Relaxed surfaces of CaZrO3 (R-3)

Miller indices refer to the conventional cell with roughly a = 5.5 Å, c = 15.4 Å. A slab's termination, or an adsorbate's site, needn't be the most stable one. Unless it was free, the lattice is the bulk crystal's, which may come from another functional.

A (0001) slab (6 Ca, 18 O and 6 Zr atoms), relaxed in r2SCAN:
30
Lattice="5.5795 0 0 -2.7898 4.832 0 0 0 29.3686" pbc="T T F"
Ca 0 0 7.85
O 2.087 0.05 8.443
O 4.493 1.782 8.443
O 1.79 2.999 8.443
Zr 0 3.221 9.398
Zr 2.79 1.611 9.746
O 0.985 1.858 10.759
O -1.673 3.05 10.759
O 0.688 4.756 10.759
Ca 0 0 11.738
Ca 0 3.221 12.575
O 1.643 0.162 13.519
O 4.618 1.342 13.519
O 2.108 3.328 13.519
Zr 2.79 1.611 14.4
Zr 0 0 14.969
O 3.752 0.268 15.849
O 1.146 1.449 15.849
O 3.471 3.115 15.849
Ca 0 3.221 16.793
Ca 2.79 1.611 17.631
O -0.688 1.686 18.609
O 1.673 3.393 18.609
O -0.985 4.585 18.609
Zr 0 0 19.622
Zr 0 3.221 19.971
O 0.703 1.561 20.926
O -1.79 3.443 20.926
O 1.087 4.66 20.926
Ca 2.79 1.611 21.519

A (10-14) slab (8 Ca, 24 O and 8 Zr atoms), relaxed in r2SCAN:
40
Lattice="5.5795 0 0 0 8.1962 0 0 0 26.6036" pbc="T T F"
O 1.135 6.717 7.635
O 2.23 3.858 8.278
O 3.697 7.735 8.305
Zr 2.658 5.806 8.611
Ca 2.718 1.571 8.703
Ca 0.105 3.526 9.08
Zr 5.506 7.351 9.051
O 0.607 1.152 9.368
O 4.593 5.457 9.426
O 1.637 6.319 10.228
O 3.923 2.416 10.459
O 0.95 3.363 11.219
O 4.919 7.69 11.189
Zr 5.564 1.387 11.48
Ca 5.572 5.443 11.698
Ca 2.803 7.196 11.998
Zr 2.788 3.015 12.069
O 1.816 1.069 12.353
O 3.465 4.905 12.469
O 4.417 1.966 13.074
O 1.162 6.231 13.53
O 2.115 3.291 14.135
O 3.764 7.127 14.251
Zr 2.791 5.181 14.535
Ca 2.777 1.001 14.605
Ca 0.007 2.753 14.906
Zr 0.016 6.81 15.124
O 0.66 0.507 15.415
O 4.629 4.833 15.384
O 1.656 5.781 16.145
O 3.943 1.877 16.376
O 0.987 2.739 17.178
O 4.972 7.044 17.236
Ca 5.475 4.67 17.524
Zr 0.074 0.845 17.552
Ca 2.861 6.625 17.901
Zr 2.922 2.391 17.993
O 1.882 0.461 18.299
O 3.35 4.338 18.325
O 4.445 1.479 18.969

A (10-17) slab (12 Ca, 36 O and 12 Zr atoms), relaxed in r2SCAN:
60
Lattice="5.5795 0 0 -2.7898 12.3608 0 0 0 27.5768" pbc="T T F"
O -1.606 9.472 7.694
O 0.964 10.563 8.042
Ca 2.772 0.153 8.123
O 0.697 0.013 8.774
Zr -0.092 8.84 8.874
Zr 2.767 10.442 8.923
O -0.528 6.873 8.979
O 3.784 1.591 9.457
Ca 2.917 6.773 9.844
O 1.829 8.706 9.761
O 0.928 2.814 9.987
Ca -0.049 4.851 10
O -1.122 9.76 10.301
Zr -0.044 0.963 10.551
O 3.399 4.572 10.684
O 2.089 11.371 10.845
Zr 2.732 2.586 10.885
O 1.166 6.081 11.458
O 1.747 0.831 11.627
Ca -0.003 11.134 11.793
Ca 2.77 9.298 11.91
O 3.759 7.153 11.952
O 4.409 1.874 12.082
Zr 2.786 5.318 12.703
O 2.118 3.407 12.835
O 0.673 8.976 12.794
Zr 0.011 7.041 12.867
O -1.645 10.498 13.486
O -0.945 5.19 13.58
Ca -0.008 3.057 13.702
Ca 2.798 1.35 13.875
O 0.945 11.578 13.997
O 1.645 6.27 14.091
O 0.672 1 14.742
Zr -0.011 9.727 14.71
O -0.673 7.792 14.782
Zr 2.794 11.451 14.873
O 3.96 2.534 15.495
O 1.821 9.615 15.625
Ca 2.81 7.471 15.667
Ca 0.003 5.634 15.784
O 1.043 3.577 15.949
O -1.166 10.687 16.119
Zr 0.058 1.822 16.691
O 3.49 5.397 16.732
O 2.18 12.196 16.893
Zr 2.834 3.444 17.025
O 1.122 7.008 17.276
O 1.862 1.593 17.59
Ca 0.049 11.917 17.576
Ca 2.662 9.996 17.732
O 3.751 8.062 17.816
O 4.586 2.816 18.12
O 0.528 9.895 18.598
Zr 2.812 6.326 18.654
Zr 0.092 7.928 18.703
O 2.093 4.395 18.803
Ca 0.018 4.254 19.454
O -0.964 6.205 19.534
O 1.606 7.296 19.882

A (01-12) slab (6 Ca, 18 O and 6 Zr atoms), relaxed in r2SCAN:
30
Lattice="5.5795 0 0 0 6.0039 0 0 0 25.8227" pbc="T T F"
O 0.679 3.823 7.572
O 1.748 0.928 7.842
Ca 2.668 4.804 7.902
Zr 0.132 2.04 8.163
O 4.386 0.41 8.629
O 3.89 3.069 8.908
Zr 2.847 1.463 9.609
Ca 5.524 4.732 9.7
O 0.945 2.354 9.972
O 2.137 5.421 10.147
O 3.491 1.307 11.553
O 4.616 4.414 11.833
Ca 5.57 2.215 12.042
Zr 2.787 5.296 12.074
O 1.64 3.785 12.846
O 1.15 0.445 12.977
Zr 0.003 4.938 13.748
Ca 2.799 2.015 13.78
O 3.753 5.82 13.99
O 4.879 2.923 14.27
O 0.653 4.813 15.676
O 1.844 1.876 15.851
Ca 2.845 5.502 16.122
Zr 5.522 2.767 16.214
O 4.479 1.161 16.915
O 3.983 3.82 17.194
Zr 2.658 2.191 17.659
Ca 0.122 5.43 17.921
O 1.042 3.302 17.981
O 2.11 0.407 18.251
